Relaxed point defects in ScInN2 (R-3m)

Each is one defect in a periodic cell, named by the atoms that it adds and removes. Nearby atoms may have rearranged, and its site needn't be the most stable one. Unless it was free, the lattice is the bulk crystal's, which may come from another functional.

One interstitial Sc atom (In15N30Sc16, charge +2, atomic moments summing to 0.9 μB), loosely relaxed in r2SCAN:
61
Lattice="4.8875 6.5842 5.2182 -3.2583 7.5248 -5.2182 -4.8875 6.5842 5.2182" pbc="T T T"
In -1.669 6.616 -2.674
In -3.249 9.44 -2.618
N -1.662 4.705 -1.29
N -3.258 7.537 -1.265
N -4.87 10.363 -1.237
N -1.633 10.278 -1.131
Sc -0.289 5.861 -0.203
Sc -4.856 8.546 -0.022
Sc -1.672 8.521 0.019
Sc -4.863 14.036 0.024
Sc 0.069 11.233 0.125
Sc -3.317 11.273 0.142
Sc -1.627 14.203 0.128
N 1.626 6.68 1.137
N -0.1 3.699 1.182
N -1.641 6.58 1.219
N 1.65 12.231 1.241
N -6.521 15.039 1.233
N -3.27 9.399 1.27
N 0.008 9.398 1.267
N -4.903 12.229 1.277
N -1.624 12.234 1.264
N -3.257 15.063 1.266
N 0.014 15.074 1.25
In -3.261 7.452 2.533
In 0.047 13.211 2.546
In -1.612 4.686 2.596
In 0.025 7.493 2.591
In -4.906 10.332 2.623
In -1.622 10.342 2.625
In 1.649 10.313 2.604
In -3.254 13.182 2.616
In -4.892 16.024 2.593
In -1.627 16.036 2.609
In 1.628 4.707 3.315
N -3.253 5.62 3.945
N -4.905 8.402 3.902
N -1.608 8.399 3.906
N 1.634 8.421 3.95
N 0.04 11.293 3.922
N -4.916 14.161 3.909
N -1.595 14.162 3.917
N -3.257 11.285 3.965
N -3.27 16.947 3.968
N -0.072 5.665 4.082
N 3.329 5.668 4.065
Sc -3.253 9.001 5.004
Sc -1.334 12.437 5.014
Sc 0.015 9.388 5.203
Sc 3.25 9.388 5.211
Sc 1.627 12.203 5.192
Sc -3.246 15.086 5.205
Sc -1.63 17.868 5.193
Sc -3.275 20.627 5.198
Sc -3.261 11.25 6.07
N -1.53 10.276 6.388
N 1.632 10.353 6.435
N 0.015 13.169 6.429
N -1.619 16.001 6.45
In -0.016 11.266 7.807
In -1.65 14.082 7.793

One interstitial In atom (In16N30Sc15, charge +3), loosely relaxed in r2SCAN:
61
Lattice="4.8875 6.5842 5.2182 -3.2583 7.5248 -5.2182 -4.8875 6.5842 5.2182" pbc="T T T"
In -1.673 6.622 -2.69
In -3.255 9.415 -2.618
N -1.66 4.694 -1.299
N -3.256 7.526 -1.276
N -1.624 10.244 -1.204
N -4.877 10.357 -1.227
Sc -0.269 5.833 -0.245
Sc -4.867 8.518 -0.025
Sc -1.667 8.499 0.004
Sc -4.877 14.058 0.008
Sc 0.128 11.189 0.147
Sc -3.388 11.231 0.168
Sc -1.632 14.276 0.155
N -0.139 3.682 1.242
N -1.632 6.584 1.193
N 1.626 6.717 1.203
N -1.636 12.227 1.212
N 1.647 12.232 1.229
N -6.52 15.048 1.201
N 0.011 15.072 1.245
N -3.269 9.4 1.271
N 0.012 9.395 1.255
N -4.9 12.229 1.28
N -3.259 15.066 1.258
In -3.261 7.447 2.511
In 0.047 13.205 2.531
In -1.631 4.696 2.594
In 0.008 7.506 2.585
In -4.921 10.323 2.621
In -1.621 10.342 2.604
In 1.657 10.306 2.604
In -3.251 13.183 2.599
In -4.887 16.003 2.583
In -1.623 16.047 2.617
In 1.626 4.705 3.528
N -3.255 5.63 3.939
N -4.909 8.411 3.895
N -1.609 8.41 3.896
N 0.039 11.282 3.901
N -4.91 14.148 3.899
N -1.602 14.15 3.905
N -0.1 5.678 4.016
N 3.353 5.685 3.992
N 1.632 8.434 3.963
N -3.253 11.276 4.029
N -3.263 16.934 3.978
Sc -3.257 9.042 4.958
Sc -1.344 12.404 4.975
Sc 0.024 9.397 5.177
Sc 3.239 9.396 5.193
Sc 1.633 12.211 5.196
Sc -3.234 15.078 5.179
Sc -1.633 17.865 5.182
Sc -3.266 20.641 5.187
In -3.258 11.256 6.27
N -1.482 10.274 6.441
N 1.633 10.35 6.436
N 0.012 13.167 6.402
N -1.623 15.997 6.443
In 0.005 11.277 7.806
In -1.634 14.09 7.787

One interstitial In atom (In16N30Sc15, charge +1), relaxed in r2SCAN:
61
Lattice="4.8875 6.5842 5.2182 -3.2583 7.5248 -5.2182 -4.8875 6.5842 5.2182" pbc="T T T"
In -1.664 6.632 -2.654
In -3.23 9.47 -2.622
N -1.673 4.691 -1.317
N -3.261 7.519 -1.26
N -4.866 10.365 -1.247
N -1.629 10.191 -1.072
Sc -0.151 5.739 -0.245
Sc -1.648 8.451 0.019
Sc -6.514 11.309 -0.041
Sc -4.9 14.107 0.026
Sc -3.412 11.209 0.188
Sc 0.148 11.2 0.176
Sc -1.62 14.287 0.203
N -0.155 3.685 1.029
N -1.607 6.542 1.205
N -1.627 12.232 1.232
N 1.678 12.234 1.25
N -6.524 15.12 1.228
N -3.292 9.364 1.269
N 0.029 9.375 1.268
N -4.93 12.226 1.281
N -3.261 15.095 1.275
N 0.019 15.101 1.274
In 1.639 4.68 1.395
In -3.262 7.44 2.541
In -1.597 4.7 2.578
In 0.031 7.452 2.575
In -4.938 10.303 2.598
In -1.619 10.32 2.573
In 1.667 10.296 2.584
In -3.265 13.19 2.581
In 0.057 13.209 2.551
In -4.914 16.058 2.573
In -1.622 16.067 2.607
In 1.624 4.721 3.726
N -3.257 5.629 3.944
N -4.903 8.406 3.875
N -1.62 8.41 3.874
N 1.64 8.385 3.919
N -3.257 11.276 3.93
N 0.047 11.283 3.873
N -4.916 14.137 3.881
N -1.591 14.147 3.883
N -3.277 16.968 3.946
N -0.169 5.696 4.136
N 3.412 5.705 4.132
Sc -3.262 9.209 4.945
Sc -1.465 12.313 4.962
Sc 0.02 9.401 5.125
Sc -3.239 15.067 5.134
Sc -4.87 6.583 5.211
Sc 3.243 9.401 5.156
Sc 1.631 12.199 5.191
Sc 0.003 15.051 5.184
N -1.452 10.275 6.24
N -3.258 13.325 6.22
N 1.631 10.353 6.423
N -0.019 13.142 6.401
N -1.623 15.991 6.412
In -0.03 11.282 7.791
In -1.654 14.038 7.772

One interstitial In atom (In16N30Sc15, charge +2, atomic moments summing to 0.9 μB), relaxed in r2SCAN:
61
Lattice="4.8875 6.5842 5.2182 -3.2583 7.5248 -5.2182 -4.8875 6.5842 5.2182" pbc="T T T"
In -1.666 6.629 -2.668
In -3.242 9.442 -2.626
In -1.629 12.24 -1.472
N -1.664 4.692 -1.308
N -3.26 7.521 -1.272
N -1.625 10.195 -1.156
N -4.873 10.358 -1.24
Sc -0.182 5.765 -0.247
Sc -1.653 8.461 0.005
Sc -4.897 14.094 0.009
Sc -3.432 11.196 0.186
Sc 0.167 11.174 0.175
Sc -1.628 14.315 0.194
N -0.152 3.682 1.118
N 1.627 6.741 1.095
N -1.616 6.561 1.191
N -1.633 12.228 1.194
N 1.666 12.234 1.239
N -6.52 15.094 1.207
N -3.282 9.374 1.267
N 0.023 9.38 1.261
N -4.919 12.229 1.277
N -3.263 15.086 1.267
N 0.016 15.089 1.261
In -3.262 7.444 2.534
In 0.051 13.204 2.539
In -1.613 4.7 2.578
In 0.019 7.478 2.578
In -4.932 10.309 2.61
In -1.622 10.327 2.577
In 1.667 10.298 2.595
In -3.26 13.183 2.581
In -4.902 16.031 2.572
In -1.622 16.061 2.614
N -3.255 5.628 3.943
N -4.902 8.416 3.886
N -1.617 8.418 3.883
N 1.635 8.413 3.943
N 0.039 11.282 3.877
N -4.909 14.134 3.889
N -1.6 14.139 3.888
N 3.405 5.71 4.042
N -3.252 11.28 3.979
N -3.269 16.95 3.961
N -0.153 5.699 4.06
Sc -3.257 9.169 4.95
Sc -1.433 12.329 4.964
Sc 0.018 9.411 5.145
Sc -3.234 15.058 5.148
Sc -4.873 6.57 5.196
Sc 3.244 9.409 5.173
Sc 1.633 12.213 5.19
Sc 0.004 15.052 5.185
Sc -1.628 17.877 5.18
N -1.463 10.277 6.319
N 1.63 10.355 6.426
N -0.009 13.151 6.393
N -1.623 15.99 6.424
In -3.254 11.268 6.556
In -0.012 11.281 7.793
In -1.644 14.066 7.777

N in place of one Sc atom (In15N31Sc14, charge +2), loosely relaxed in r2SCAN:
60
Lattice="4.8875 6.5842 5.2182 -3.2583 7.5248 -5.2182 -4.8875 6.5842 5.2182" pbc="T T T"
In -1.711 6.557 -2.636
In -3.27 9.436 -2.46
N -3.273 7.49 -1.257
N -1.644 10.305 -1.252
N -1.593 4.646 -1.242
N -4.894 10.304 -1.243
Sc -0.006 5.659 -0.019
Sc -4.898 8.475 0.04
Sc -1.613 8.455 0.01
Sc -3.247 11.306 -0.004
Sc -6.573 11.406 0
Sc 0.044 11.377 0.026
N -0.001 0.979 0.279
N -6.964 15.006 0.939
N 0.444 14.991 0.936
N -1.624 6.577 1.2
N 1.619 6.581 1.182
N -0.018 9.37 1.24
N -4.917 12.297 1.224
N -1.611 12.27 1.237
N 0 3.725 1.251
N -3.286 9.412 1.3
N -3.259 15.061 1.271
N 1.631 12.074 1.358
In -4.901 10.458 2.504
In -1.603 4.667 2.566
In 1.6 4.665 2.561
In -3.226 7.46 2.635
In -0.009 7.507 2.584
In -1.617 10.334 2.595
In 1.621 10.279 2.624
In 0.056 13.106 2.594
In -3.252 13.212 2.578
In -4.815 16.057 2.707
In -1.711 16.052 2.711
N 3.116 5.544 3.855
N -3.128 5.553 3.857
N -3.288 11.253 3.936
N -4.931 14.121 3.885
N -1.596 14.114 3.911
N -0.006 5.641 3.98
N -1.645 8.446 3.966
N 1.629 8.436 3.973
N -0.02 11.264 4.009
N -3.258 16.945 4.025
N -4.89 8.145 4.262
Sc -1.654 6.543 5.113
Sc 1.653 6.532 5.116
Sc -0.007 9.368 5.223
Sc -3.183 9.505 5.181
Sc 3.185 9.494 5.2
Sc -1.609 12.24 5.194
Sc 1.61 12.231 5.226
Sc -3.257 15.056 5.284
N -1.653 10.273 6.453
N 1.646 10.267 6.462
N 0.003 13.151 6.496
N -1.588 15.925 6.535
In -0.004 11.368 7.922
In -1.656 14.027 7.863

N in place of one Sc atom (In15N31Sc14, charge -2, atomic moments summing to 1.5 μB), loosely relaxed in r2SCAN:
60
Lattice="4.8875 6.5842 5.2182 -3.2583 7.5248 -5.2182 -4.8875 6.5842 5.2182" pbc="T T T"
In -1.662 6.626 -2.68
In -3.253 9.352 -2.677
N -3.24 7.532 -1.262
N -1.606 4.725 -1.217
N -4.844 10.359 -1.22
N -1.593 10.384 -1.221
N 0.278 13.34 -0.393
Sc -3.225 5.647 -0.028
Sc -0.008 5.65 -0.045
Sc -4.861 8.498 -0.026
Sc -1.628 8.462 0.006
Sc -3.235 11.299 -0.023
Sc -6.557 11.374 0.021
Sc 0.039 11.213 0.125
Sc -1.702 14.187 0.11
N 0.011 3.76 1.234
N -1.606 6.605 1.229
N 1.641 6.6 1.239
N -3.23 9.426 1.228
N -4.88 12.263 1.249
N 0.002 9.385 1.276
N -1.648 12.232 1.29
N -6.401 15.136 1.327
N -3.262 15.079 1.267
N 1.671 12.048 1.408
N -0.137 15.185 1.408
In 1.588 4.655 2.525
In 0.054 13.205 2.506
In -1.582 4.691 2.593
In 0.009 7.5 2.616
In -1.643 10.349 2.632
In -4.877 10.401 2.583
In -3.256 13.194 2.63
In -4.873 16.032 2.633
In -3.295 7.505 2.671
In 1.656 10.318 2.693
In -1.637 16.035 2.688
N 3.318 5.664 3.567
N -3.13 5.574 3.873
N -4.886 8.602 3.869
N 0.077 5.648 3.967
N 1.656 8.43 3.973
N -1.628 8.454 3.974
N -3.242 11.31 3.975
N -0.009 11.274 3.997
N -4.873 14.117 3.987
N -1.63 14.112 4.002
N -3.266 16.974 3.984
Sc -1.735 6.592 5.22
Sc -3.308 9.324 5.188
Sc 3.3 9.316 5.228
Sc -0.024 9.434 5.241
Sc -1.611 12.233 5.204
Sc -3.234 15.026 5.235
N 1.64 10.367 6.425
N 0.044 13.202 6.435
N -1.613 15.999 6.427
N -1.601 10.379 6.456
In 0.14 11.296 7.753
In -1.563 14.222 7.755

N in place of one Sc atom (In15N31Sc14, charge -4), loosely relaxed in r2SCAN:
60
Lattice="4.8875 6.5842 5.2182 -3.2583 7.5248 -5.2182 -4.8875 6.5842 5.2182" pbc="T T T"
In -1.715 6.538 -2.588
In -3.344 9.352 -2.586
N -1.663 4.721 -1.23
N -3.32 7.487 -1.207
N -4.889 10.307 -1.227
N -1.651 10.335 -1.205
Sc -0.021 5.642 -0.054
Sc -3.269 11.287 -0.061
Sc -1.651 8.47 0.01
Sc 0.014 11.373 0.01
N -0.016 3.721 1.226
N -1.637 6.587 1.2
N 1.609 6.57 1.225
N -3.255 9.415 1.206
N -0.026 9.382 1.247
N -4.938 12.242 1.233
N -1.652 12.242 1.235
N -3.285 15.058 1.244
N 1.603 12.083 1.337
N -0.139 15.111 1.331
N -6.473 15.082 1.641
In -1.607 4.651 2.513
In -4.917 10.399 2.511
In 0.015 13.187 2.535
In 1.607 4.655 2.575
In -0.034 7.477 2.599
In -1.655 10.34 2.595
In 1.608 10.295 2.626
In -3.286 13.203 2.587
In -1.667 16.011 2.617
In -3.332 7.488 2.717
In -4.844 16.039 2.674
N -3.126 5.462 3.744
N -4.976 8.672 3.736
N -0.008 5.611 3.933
N 3.132 5.561 3.887
N -1.599 8.474 3.912
N -3.273 11.32 3.922
N 1.614 8.429 3.953
N -0.039 11.277 3.969
N -4.885 14.099 4.004
N -1.657 14.092 3.977
N -3.278 16.933 3.977
Sc -1.788 6.581 5.199
Sc 1.661 6.573 5.203
Sc -3.331 9.281 5.196
Sc 3.3 9.289 5.185
Sc -0.028 9.385 5.233
Sc -1.658 12.193 5.19
Sc 1.607 12.201 5.231
Sc -0.037 15.042 5.23
Sc -1.699 17.958 5.195
Sc -3.264 15.033 5.256
N -3.649 7.319 5.505
N 1.588 10.327 6.399
N -1.62 10.356 6.448
N -1.674 15.972 6.402
N -0.023 13.167 6.462
In -0.019 11.338 7.866
In -1.613 14.059 7.875

N in place of one Sc atom (In15N31Sc14, charge -6), loosely relaxed in r2SCAN:
60
Lattice="4.8875 6.5842 5.2182 -3.2583 7.5248 -5.2182 -4.8875 6.5842 5.2182" pbc="T T T"
In -1.712 6.622 -2.653
In -3.273 9.322 -2.653
N -1.706 4.854 -1.213
N -3.29 7.508 -1.215
N -4.79 10.197 -1.209
N -1.646 10.35 -1.151
Sc -0.021 5.628 -0.063
Sc -3.279 11.291 -0.071
Sc -1.627 8.483 0.001
Sc 0.005 11.363 0.028
Sc -1.618 14.107 0.01
N -0.001 3.731 1.248
N -1.64 6.603 1.252
N 1.611 6.568 1.264
N -3.25 9.41 1.252
N -0.023 9.384 1.274
N -4.926 12.245 1.256
N -1.648 12.239 1.261
N -3.24 15.068 1.3
N -0.134 15.104 1.342
N 1.594 12.079 1.356
N -6.357 15.153 1.596
In -1.538 4.624 2.494
In -3.283 7.536 2.535
In -4.914 10.482 2.505
In 1.636 4.655 2.573
In -0.016 7.492 2.647
In -1.64 10.357 2.64
In -3.283 13.227 2.591
In 0.012 13.192 2.559
In 1.625 10.304 2.67
In -4.831 16.047 2.69
In -1.637 16.038 2.654
N -3.032 5.036 3.809
N -5.261 8.954 3.796
N 3.128 5.564 3.926
N -3.268 11.348 3.94
N 0.006 5.603 3.95
N 1.581 8.432 3.99
N -1.482 8.566 3.957
N -0.036 11.318 3.988
N -1.653 14.084 3.999
N -3.302 16.871 4.022
N -4.882 14.087 4.058
N -3.753 7.218 4.515
Sc -1.985 6.552 5.093
Sc -3.459 9.085 5.096
Sc 3.189 9.358 5.235
Sc -1.667 12.174 5.237
Sc 1.596 12.195 5.224
Sc -0.044 15.032 5.215
Sc -0.07 9.369 5.299
Sc -3.273 15.003 5.288
Sc -1.704 17.828 5.254
N 1.588 10.364 6.411
N -1.672 15.923 6.421
N -1.573 10.401 6.521
N -0.024 13.175 6.479
In 0.024 11.385 7.952
In -1.558 14.084 7.96

N in place of one Sc atom (In15N31Sc14, charge +1, atomic moments summing to 0.7 μB), loosely relaxed in r2SCAN:
60
Lattice="4.8875 6.5842 5.2182 -3.2583 7.5248 -5.2182 -4.8875 6.5842 5.2182" pbc="T T T"
In -1.715 6.574 -2.675
In -3.267 9.429 -2.503
N -3.271 7.491 -1.251
N -1.644 10.306 -1.256
N -1.602 4.659 -1.242
N -4.893 10.302 -1.247
Sc -1.67 2.892 0.004
Sc -0.012 5.66 -0.027
Sc -1.623 8.452 0.01
Sc -3.254 11.3 -0.018
Sc -6.573 11.393 -0.003
Sc 0.046 11.37 0.019
N -0.001 0.864 0.249
N -6.924 15.013 0.993
N 0.407 15.006 0.996
N -0.001 3.767 1.244
N -1.627 6.582 1.208
N 1.621 6.59 1.186
N -0.017 9.362 1.239
N -4.909 12.282 1.223
N -1.619 12.258 1.234
N -3.29 9.399 1.307
N 1.63 12.057 1.342
N -3.261 15.057 1.265
In -4.906 10.448 2.524
In -1.614 4.684 2.576
In 1.606 4.684 2.568
In -0.011 7.504 2.598
In -1.616 10.34 2.593
In 1.624 10.289 2.629
In 0.066 13.13 2.553
In -3.255 13.201 2.576
In -3.256 7.459 2.659
In -1.707 16.048 2.697
In -4.816 16.054 2.697
N 3.122 5.543 3.866
N -3.133 5.551 3.872
N -3.28 11.264 3.938
N -4.931 14.123 3.885
N -1.593 14.112 3.899
N -0.005 5.637 3.979
N 1.633 8.443 3.977
N -1.646 8.454 3.975
N -0.018 11.266 4.001
N -3.257 16.94 4.016
N -4.892 8.212 4.236
Sc -1.674 6.545 5.123
Sc 1.671 6.536 5.126
Sc -0.006 9.372 5.222
Sc -3.217 9.488 5.205
Sc -1.607 12.237 5.195
Sc 1.614 12.231 5.217
Sc -0.008 15.047 5.245
Sc -3.253 15.057 5.279
N -1.644 10.291 6.458
N 1.639 10.283 6.466
N 0.002 13.151 6.481
N -1.588 15.917 6.534
In -0.002 11.363 7.917
In -1.629 14.029 7.885

N in place of one Sc atom (In15N31Sc14, charge -1, atomic moments summing to 0.7 μB), loosely relaxed in r2SCAN:
60
Lattice="4.8875 6.5842 5.2182 -3.2583 7.5248 -5.2182 -4.8875 6.5842 5.2182" pbc="T T T"
In -1.675 6.626 -2.691
In -3.264 9.335 -2.692
N -3.251 7.523 -1.271
N -1.619 4.727 -1.231
N -4.848 10.342 -1.242
N -1.592 10.387 -1.219
N 0.611 13.528 -0.264
Sc -3.226 5.645 -0.034
Sc -0.016 5.648 -0.047
Sc -1.632 8.445 -0.002
Sc -4.862 8.498 -0.037
Sc -3.236 11.286 -0.03
Sc -6.557 11.361 -0.002
Sc 0.026 11.193 0.139
Sc -1.734 14.181 0.123
N 0.004 3.751 1.223
N -1.607 6.596 1.221
N -3.232 9.425 1.214
N -4.887 12.262 1.234
N 1.661 6.59 1.283
N -0.006 9.381 1.262
N -1.62 12.246 1.25
N -6.412 15.136 1.318
N -3.275 15.075 1.25
N 1.654 12.049 1.374
N -0.148 15.16 1.359
In 1.575 4.646 2.54
In 0.042 13.197 2.533
In -1.587 4.682 2.582
In 0.001 7.495 2.614
In -1.651 10.345 2.626
In -4.88 10.404 2.568
In -3.265 13.188 2.622
In -4.886 16.025 2.634
In -3.298 7.499 2.661
In 1.647 10.311 2.678
In -1.646 16.028 2.671
N -3.138 5.57 3.862
N 3.356 5.709 3.892
N -4.891 8.601 3.854
N 0.076 5.644 3.966
N 1.656 8.414 3.963
N -1.637 8.458 3.973
N -3.239 11.31 3.969
N -0.015 11.27 3.99
N -4.87 14.107 3.988
N -1.637 14.109 3.99
N -3.278 16.986 3.967
Sc -1.752 6.595 5.213
Sc -3.336 9.317 5.174
Sc 3.291 9.33 5.205
Sc -0.03 9.429 5.231
Sc -1.622 12.229 5.21
Sc -3.238 15.031 5.22
N 1.643 10.35 6.403
N -1.62 16.008 6.405
N -1.596 10.404 6.514
N 0.025 13.19 6.46
In 0.141 11.292 7.734
In -1.566 14.229 7.73

N in place of one Sc atom (In15N31Sc14, charge -3, atomic moments summing to 0.8 μB), loosely relaxed in r2SCAN:
60
Lattice="4.8875 6.5842 5.2182 -3.2583 7.5248 -5.2182 -4.8875 6.5842 5.2182" pbc="T T T"
In -1.707 6.498 -2.572
In -3.396 9.388 -2.57
N -1.666 4.708 -1.231
N -3.324 7.487 -1.209
N -4.906 10.314 -1.229
N -1.655 10.33 -1.209
Sc -0.037 5.666 -0.039
Sc -1.663 8.459 0.009
Sc -3.25 11.253 -0.045
Sc 0.022 11.362 0.013
N -0.026 3.735 1.214
N -1.644 6.584 1.201
N 1.607 6.571 1.223
N -3.265 9.414 1.207
N -0.024 9.386 1.233
N -4.923 12.241 1.224
N -1.647 12.241 1.236
N -3.341 15.043 1.244
N 1.61 12.091 1.326
N -0.148 15.113 1.317
N -6.592 15.038 1.695
In -1.633 4.655 2.509
In -4.926 10.376 2.513
In 0.025 13.19 2.535
In 1.598 4.658 2.578
In -0.024 7.49 2.577
In -1.641 10.341 2.58
In 1.604 10.297 2.619
In -3.28 13.188 2.596
In -1.69 16.001 2.607
In -3.332 7.483 2.734
In -4.876 16.019 2.69
N -3.147 5.48 3.77
N -4.966 8.644 3.783
N -0.005 5.6 3.92
N 3.132 5.558 3.883
N -1.603 8.473 3.887
N -3.278 11.313 3.921
N 1.604 8.427 3.953
N -0.044 11.272 3.973
N -4.89 14.094 4.002
N -1.66 14.087 3.975
N -3.285 16.926 3.968
Sc -1.592 6.501 5.136
Sc -3.329 9.433 5.143
Sc 1.712 6.57 5.198
Sc 3.279 9.316 5.177
Sc -0.041 9.389 5.22
Sc -1.651 12.223 5.193
Sc 1.592 12.204 5.231
Sc -0.04 15.041 5.232
Sc -1.693 17.964 5.189
Sc -3.267 15.042 5.253
N -3.395 7.416 5.569
N -1.67 10.315 6.437
N 1.568 10.326 6.407
N -1.67 15.967 6.416
N -0.035 13.159 6.465
In -0.028 11.329 7.867
In -1.614 14.063 7.877

N in place of one Sc atom (In15N31Sc14, charge -5, atomic moments summing to 0.8 μB), relaxed in r2SCAN:
60
Lattice="4.8875 6.5842 5.2182 -3.2583 7.5248 -5.2182 -4.8875 6.5842 5.2182" pbc="T T T"
In -1.707 6.618 -2.649
In -3.274 9.329 -2.65
N -1.697 4.823 -1.219
N -3.284 7.511 -1.227
N -4.817 10.229 -1.215
N -1.653 10.338 -1.18
Sc -0.012 5.621 -0.051
Sc -3.281 11.298 -0.061
Sc -1.608 8.493 -0.026
Sc 0.01 11.366 0.023
Sc -1.624 14.106 0.014
N -1.62 6.592 1.241
N -3.25 9.433 1.24
N 0.01 3.732 1.255
N 1.61 6.572 1.26
N -0.03 9.378 1.279
N -1.648 12.237 1.262
N -4.92 12.253 1.266
N -3.252 15.068 1.292
N -0.134 15.111 1.347
N 1.597 12.079 1.356
N -6.375 15.141 1.506
In -3.213 7.572 2.424
In -1.544 4.63 2.529
In -4.912 10.472 2.54
In 1.637 4.659 2.569
In -1.634 10.365 2.646
In -3.282 13.225 2.596
In 0.012 13.193 2.554
In 0.005 7.493 2.653
In 1.619 10.3 2.671
In -4.846 16.048 2.662
In -1.653 16.032 2.658
N -3.011 5.122 3.896
N 3.114 5.557 3.923
N -5.186 8.931 3.883
N -0.006 5.621 3.97
N 1.594 8.442 3.999
N -1.536 8.532 3.976
N -3.264 11.335 3.952
N -0.032 11.302 3.993
N -4.888 14.095 4.035
N -1.655 14.09 4
N -3.296 16.888 4.025
N -3.928 7.084 4.287
Sc -1.979 6.556 5.102
Sc -3.459 9.073 5.099
Sc 1.593 12.19 5.214
Sc -0.052 15.033 5.205
Sc -0.079 9.375 5.305
Sc 3.18 9.363 5.272
Sc -1.663 12.175 5.25
Sc -3.271 15 5.291
Sc -1.704 17.821 5.29
N -1.576 10.395 6.515
N 1.588 10.382 6.455
N -0.022 13.177 6.461
N -1.654 15.92 6.458
In 0.043 11.419 7.984
In -1.507 14.081 7.997

N in place of one In atom (In14N31Sc15, charge +2), loosely relaxed in r2SCAN:
60
Lattice="4.8875 6.5842 5.2182 -3.2583 7.5248 -5.2182 -4.8875 6.5842 5.2182" pbc="T T T"
In -1.646 6.582 -2.586
In -3.263 9.382 -2.592
N -4.921 10.371 -1.257
N -1.631 10.354 -1.263
N -1.648 4.765 -1.195
N -3.261 7.51 -1.206
Sc 0.12 5.555 -0.15
Sc -0.039 0.111 -0.015
Sc -1.643 2.864 -0.019
Sc -1.692 8.573 0.038
Sc -3.265 11.311 -0.03
Sc 0.044 11.327 -0.01
Sc -4.836 8.409 0.071
Sc -4.857 14.084 0.137
N -3.267 9.529 1.125
N 0.002 3.803 1.22
N 1.597 6.565 1.199
N -4.919 12.254 1.22
N -1.624 12.268 1.213
N 1.656 12.252 1.212
N -3.281 15.082 1.212
N -0.006 9.398 1.26
N -6.524 15.059 1.256
N -0.009 15.07 1.254
N -1.987 6.787 1.741
In -1.671 10.328 2.503
In -1.565 4.593 2.596
In 1.646 4.7 2.576
In 0.155 7.538 2.578
In -4.825 10.226 2.589
In 1.626 10.371 2.635
In -3.244 13.169 2.576
In -0.016 13.174 2.593
In -4.898 16.016 2.621
In -1.625 15.974 2.643
N -2.459 7.063 2.981
N -3.132 6.104 3.686
N -1.993 8.119 3.678
N -0.028 5.695 3.919
N 3.291 5.656 3.943
N -3.266 11.219 3.909
N -0.041 11.223 3.946
N -1.659 14.099 3.938
N 1.595 8.489 3.978
N -4.907 14.094 3.999
N -3.227 16.992 3.962
N -5.001 8.52 4.071
Sc 1.629 6.604 5.197
Sc -3.353 9.335 5.193
Sc -1.63 12.193 5.177
Sc -3.283 14.989 5.194
Sc 0.114 9.485 5.323
Sc 1.54 12.286 5.266
Sc -1.626 17.715 5.327
N -0.114 13.113 6.349
N -1.643 10.296 6.399
N 1.612 10.387 6.498
N -1.637 15.984 6.489
In -0.006 11.358 7.776
In -1.51 14.105 7.82

N in place of one In atom (In14N31Sc15, charge -2, atomic moments summing to 1.4 μB), loosely relaxed in r2SCAN:
60
Lattice="4.8875 6.5842 5.2182 -3.2583 7.5248 -5.2182 -4.8875 6.5842 5.2182" pbc="T T T"
In -1.636 6.577 -2.615
In -3.252 9.417 -2.6
N -1.648 4.723 -1.269
N -4.899 10.355 -1.267
N -1.627 10.372 -1.27
N -3.266 7.539 -1.242
Sc -0.053 0.106 -0.007
Sc -1.655 2.869 -0.008
Sc -0.008 5.646 -0.046
Sc -3.276 11.294 -0.017
Sc -0.002 11.29 0.004
Sc -3.262 5.73 0.101
Sc -4.827 8.425 0.092
Sc -1.687 8.442 0.088
N 0.021 3.767 1.242
N -1.542 6.541 1.153
N 1.624 6.605 1.235
N -0.007 9.415 1.242
N -3.264 9.503 1.151
N -4.903 12.247 1.234
N 1.624 12.239 1.242
N -1.626 12.255 1.214
N -6.526 15.048 1.241
N -3.248 15.069 1.243
N -0.017 15.062 1.251
In -1.563 4.702 2.52
In 1.622 4.724 2.57
In -0.092 7.533 2.603
In -4.847 10.277 2.608
In -1.676 10.281 2.593
In 1.614 10.353 2.637
In -3.265 13.164 2.574
In -0.008 13.165 2.613
In -4.911 15.997 2.613
In -1.63 16.002 2.635
N -3.281 6.69 3.664
N -0.036 5.675 3.946
N -3.263 11.271 3.915
N -0.002 11.306 3.946
N -4.883 14.118 3.942
N -1.652 14.111 3.944
N -3.255 5.426 3.982
N 3.286 5.653 3.961
N 1.623 8.464 3.967
N -3.269 16.932 3.976
N -5.044 8.582 4.078
N -1.494 8.581 4.076
Sc -3.263 9.351 5.095
Sc 1.621 6.614 5.194
Sc -1.591 6.69 5.197
Sc 0.012 9.452 5.206
Sc -1.64 12.233 5.173
Sc -3.276 15.013 5.216
Sc -1.624 17.788 5.285
N -0.099 13.123 6.377
N -1.66 10.35 6.462
N 1.621 10.401 6.523
N -1.633 15.985 6.472
In -0.077 11.281 7.742
In -1.55 14.115 7.826
